Relaxed crystal structures

Sn3Nb4O16 (Immm), relaxed in HSE06:
{"group": "Immm", "cell": {"a": 6.74, "b": 6.733, "c": 12.424}, "sites": [["Sn", "2c", 0.5, 0.5, 0], ["Sn", "4j", 0.5, 0, 0.3737], ["Nb", "4i", 0, 0, 0.2324], ["Nb", "4j", 0.5, 0, 0.1175], ["O", "4e", 0.3174, 0, 0], ["O", "4f", 0.1954, 0.5, 0], ["O", "8m", 0.3021, 0, 0.2436], ["O", "8l", 0, 0.205, 0.1399], ["O", "8l", 0, 0.1999, 0.3733]]}

Sn3Nb4O16 (C2/m), relaxed in HSE06:
{"group": "I2/m", "cell": {"a": 6.777, "b": 6.71, "c": 12.454, "beta": 90.45}, "sites": [["Sn", "2a", 0, 0, 0], ["Sn", "4i", 0.4972, 0, 0.8743], ["Nb", "4i", 0.9791, 0, 0.7338], ["Nb", "4i", 0.4652, 0, 0.6179], ["O", "4i", 0.3185, 0, 0.4959], ["O", "4i", 0.3048, 0, 1.0008], ["O", "4i", 0.2998, 0, 0.744], ["O", "4i", 0.3055, 0, 0.2552], ["O", "8j", 0.0025, 0.2046, 0.641], ["O", "8j", 1.0042, 0.1994, 0.8734]]}

Sn3Nb4O16 (C2), relaxed in HSE06:
{"group": "I2", "cell": {"a": 6.978, "b": 11.525, "c": 6.983, "beta": 94.47}, "sites": [["Sn", "2a", 0, 0.5, 0], ["Sn", "2b", 0.5, 0.583, 0], ["Sn", "2b", 0.5, 0.0832, 0], ["Nb", "4c", 0.781, 0.8454, 0.2164], ["Nb", "4c", 0.2216, 0.2438, 0.2223], ["O", "4c", 0.059, 0.1193, 0.2337], ["O", "4c", 0.0568, 0.6076, 0.2238], ["O", "4c", 0.2921, 0.9652, 0.9394], ["O", "4c", 0.2816, 0.4682, 0.945], ["O", "4c", 0.0406, 0.8414, 0.2091], ["O", "4c", 0.0254, 0.356, 0.1936], ["O", "4c", 0.2971, 0.2248, 0.9661], ["O", "4c", 0.2943, 0.727, 0.9699]]}
